Relaxed crystal structures

LiGaGe2 (C2221), relaxed in r2SCAN:
{"group": "C222_1", "cell": {"a": 5.716, "b": 10.018, "c": 5.489}, "sites": [["Li", "4a", 0.8298, 0, 0], ["Ga", "4b", 0, 0.238, 0.25], ["Ge", "8c", 0.3484, 0.1167, 0.0806]]}

Li6Cu3Ga (P-6m2), relaxed in PBE:
{"group": "P-6m2", "cell": {"a": 11.499, "c": 2.734}, "sites": [["Ga", "1e", "2/3", "1/3", 0], ["Ga", "1d", "1/3", "2/3", 0.5], ["Cu", "3k", 0.557, 0.443, 0.5], ["Cu", "3j", 0.4461, 0.5539, 0], ["Li", "3k", 0.9249, 0.0751, 0.5], ["Li", "3k", 0.1962, 0.8038, 0.5], ["Li", "6l", 0.3589, 0.0627, 0]]}

Li7CuGa2 (Imma), relaxed in PBE:
{"group": "Imma", "cell": {"a": 8.955, "b": 4.41, "c": 15.964}, "sites": [["Ga", "4e", 0, 0.25, 0.0586], ["Cu", "4e", 0, 0.25, 0.8356], ["Ga", "4d", 0.25, 0.25, 0.75], ["Li", "4e", 0, 0.25, 0.2454], ["Li", "4e", 0, 0.25, 0.6604], ["Li", "4e", 0, 0.25, 0.451], ["Li", "8i", 0.2206, 0.25, 0.941], ["Li", "8i", 0.2389, 0.25, 0.1555]]}

Li7Cu2Ga (Imma), relaxed in r2SCAN:
{"group": "Imma", "cell": {"a": 8.95, "b": 4.434, "c": 14.994}, "sites": [["Cu", "4e", 0, 0.25, 0.0409], ["Cu", "4e", 0, 0.25, 0.8497], ["Ga", "4d", 0.25, 0.25, 0.75], ["Li", "4e", 0, 0.25, 0.2421], ["Li", "4e", 0, 0.25, 0.6626], ["Li", "4e", 0, 0.25, 0.4493], ["Li", "8i", 0.2277, 0.25, 0.9414], ["Li", "8i", 0.2274, 0.25, 0.1507]]}

Li7Cu2Ga (Imma), no spin, relaxed in r2SCAN:
{"group": "Imma", "cell": {"a": 8.959, "b": 4.373, "c": 15.081}, "sites": [["Cu", "4e", 0, 0.25, 0.0443], ["Ga", "4e", 0, 0.25, 0.8525], ["Cu", "4d", 0.25, 0.25, 0.75], ["Li", "4e", 0, 0.25, 0.2443], ["Li", "4e", 0, 0.25, 0.6663], ["Li", "4e", 0, 0.25, 0.4478], ["Li", "8i", 0.2362, 0.25, 0.944], ["Li", "8i", 0.2267, 0.25, 0.1534]]}

Li7Cu2Si (Imma), relaxed in r2SCAN:
{"group": "Imma", "cell": {"a": 8.074, "b": 4.269, "c": 17.762}, "sites": [["Cu", "4e", 0, 0.25, 0.0911], ["Si", "4e", 0, 0.25, 0.8257], ["Cu", "4d", 0.25, 0.25, 0.75], ["Li", "4e", 0, 0.25, 0.2474], ["Li", "4e", 0, 0.25, 0.6572], ["Li", "4e", 0, 0.25, 0.4564], ["Li", "8i", 0.1729, 0.25, 0.9504], ["Li", "8i", 0.2457, 0.25, 0.1592]]}

Li7Zn2Si (Imma), no spin, relaxed in r2SCAN:
{"group": "Imma", "cell": {"a": 8.292, "b": 4.388, "c": 18.129}, "sites": [["Zn", "4e", 0, 0.25, 0.0453], ["Si", "4e", 0, 0.25, 0.8175], ["Zn", "4d", 0.25, 0.25, 0.75], ["Li", "4e", 0, 0.25, 0.2669], ["Li", "4e", 0, 0.25, 0.6576], ["Li", "4e", 0, 0.25, 0.449], ["Li", "8i", 0.2073, 0.25, 0.9365], ["Li", "8i", 0.1953, 0.25, 0.1597]]}

Li7Rh2Ga (Imma), relaxed in PBE:
{"group": "Imma", "cell": {"a": 8.82, "b": 4.357, "c": 15.133}, "sites": [["Rh", "4e", 0, 0.25, 0.0512], ["Ga", "4e", 0, 0.25, 0.8475], ["Rh", "4d", 0.25, 0.25, 0.75], ["Li", "4e", 0, 0.25, 0.245], ["Li", "4e", 0, 0.25, 0.6622], ["Li", "4e", 0, 0.25, 0.4462], ["Li", "8i", 0.2308, 0.25, 0.9451], ["Li", "8i", 0.2321, 0.25, 0.1558]]}

Li7Rh2Ga (Imma), relaxed in r2SCAN:
{"group": "Imma", "cell": {"a": 8.799, "b": 4.333, "c": 15.013}, "sites": [["Rh", "4e", 0, 0.25, 0.0501], ["Ga", "4e", 0, 0.25, 0.8478], ["Rh", "4d", 0.25, 0.25, 0.75], ["Li", "4e", 0, 0.25, 0.2446], ["Li", "4e", 0, 0.25, 0.664], ["Li", "4e", 0, 0.25, 0.445], ["Li", "8i", 0.2302, 0.25, 0.9446], ["Li", "8i", 0.2293, 0.25, 0.1562]]}

Li6Rh3Si (P-6m2), relaxed in PBE:
{"group": "P-6m2", "cell": {"a": 10.963, "c": 2.915}, "sites": [["Si", "1e", "2/3", "1/3", 0], ["Si", "1d", "1/3", "2/3", 0.5], ["Rh", "3k", 0.5676, 0.4324, 0.5], ["Rh", "3j", 0.4337, 0.5663, 0], ["Li", "3k", 0.9234, 0.0766, 0.5], ["Li", "3k", 0.1983, 0.8017, 0.5], ["Li", "6l", 0.3584, 0.0558, 0]]}

Li7Pt2Ga (Imma), relaxed in PBE:
{"group": "Imma", "cell": {"a": 8.365, "b": 4.108, "c": 17.638}, "sites": [["Pt", "4e", 0, 0.25, 0.0614], ["Ga", "4e", 0, 0.25, 0.8415], ["Pt", "4d", 0.25, 0.25, 0.75], ["Li", "4e", 0, 0.25, 0.2481], ["Li", "4e", 0, 0.25, 0.6609], ["Li", "4e", 0, 0.25, 0.4505], ["Li", "8i", 0.2096, 0.25, 0.9485], ["Li", "8i", 0.2356, 0.25, 0.1574]]}
